Relaxed surfaces of Cu23Li10Ba3 (P-3m1)

Miller indices refer to the conventional cell with roughly a = 4.8 Å, c = 31.9 Å. A slab's termination, or an adsorbate's site, needn't be the most stable one. Unless it was free, the lattice is the bulk crystal's, which may come from another functional.

A (10-14) slab (9 Ba, 69 Cu and 30 Li atoms), relaxed in r2SCAN+rVV10:
108
Lattice="4.8067 0 0 0 35.9971 0 0 0 26.4623" pbc="T T F"
Li 0 3.891 7.898
Cu 0 1.118 7.968
Li 0 34.225 8.147
Cu 1.199 23.802 8.25
Cu 3.608 23.802 8.25
Li 2.403 7.97 8.374
Cu 2.403 25.827 8.433
Cu 2.403 5.153 8.513
Li 2.403 2.272 8.659
Cu 1.189 27.894 8.719
Cu 3.618 27.894 8.719
Ba 2.403 20.91 8.97
Cu 0 29.929 9.011
Cu 0 9.243 9.084
Li 0 6.494 9.29
Cu 1.207 32.01 9.298
Cu 3.6 32.01 9.298
Cu 2.403 34.029 9.538
Cu 1.196 0.089 9.77
Cu 3.611 0.089 9.77
Li 0 25.67 9.787
Ba 2.403 15.962 9.857
Cu 0 22.766 9.995
Cu 0 2.169 10.067
Ba 2.403 11.202 10.201
Cu 1.203 4.237 10.347
Cu 3.604 4.237 10.347
Li 2.403 29.754 10.325
Cu 2.403 26.943 10.531
Cu 2.403 6.315 10.589
Li 2.403 24.159 10.634
Cu 1.189 8.358 10.912
Cu 3.618 8.358 10.912
Li 0 33.852 10.986
Cu 0 31.033 11.112
Li 0 28.241 11.183
Li 2.403 1.977 11.555
Cu 2.403 35.196 11.646
Li 2.403 32.347 11.767
Cu 1.22 21.851 11.859
Cu 3.587 21.851 11.859
Li 0 6.066 12.085
Cu 0 23.904 12.118
Cu 0 3.265 12.209
Li 0 0.463 12.318
Cu 1.201 25.96 12.368
Cu 3.605 25.96 12.368
Ba 0 18.955 12.621
Cu 2.403 28.025 12.662
Cu 2.403 7.386 12.757
Li 2.403 4.6 12.879
Cu 1.206 30.083 12.962
Cu 3.6 30.083 12.962
Ba 0 14.148 13.231
Cu 0 32.146 13.231
Cu 1.206 34.21 13.501
Cu 3.6 34.21 13.501
Li 2.403 23.695 13.583
Cu 2.403 20.909 13.706
Cu 2.403 0.27 13.8
Ba 0 9.34 13.842
Cu 1.201 2.335 14.095
Cu 3.605 2.335 14.095
Li 0 27.832 14.145
Cu 0 4.391 14.345
Cu 0 25.03 14.254
Li 0 22.229 14.377
Cu 1.22 6.444 14.603
Cu 3.587 6.444 14.603
Li 2.403 31.945 14.695
Cu 2.403 29.096 14.816
Li 2.403 26.319 14.908
Li 0 0.054 15.28
Cu 0 33.259 15.35
Li 0 30.44 15.476
Cu 1.189 19.937 15.55
Cu 3.618 19.937 15.55
Li 2.403 4.136 15.828
Cu 2.403 1.352 15.931
Cu 2.403 21.98 15.873
Cu 1.203 24.058 16.115
Cu 3.604 24.058 16.115
Li 2.403 34.539 16.138
Ba 2.403 17.093 16.261
Cu 0 26.126 16.395
Cu 0 5.529 16.468
Ba 2.403 12.333 16.605
Li 0 2.625 16.676
Cu 1.196 28.207 16.692
Cu 3.611 28.207 16.692
Cu 2.403 30.263 16.925
Li 0 21.802 17.173
Cu 1.207 32.282 17.164
Cu 3.6 32.282 17.164
Cu 0 19.052 17.378
Ba 2.403 7.385 17.492
Cu 0 34.363 17.452
Cu 1.189 0.401 17.744
Cu 3.618 0.401 17.744
Li 2.403 26.023 17.803
Cu 2.403 23.142 17.95
Cu 2.403 2.468 18.029
Li 2.403 20.325 18.088
Cu 1.199 4.493 18.213
Cu 3.608 4.493 18.213
Li 0 30.067 18.315
Cu 0 27.177 18.494
Li 0 24.404 18.564
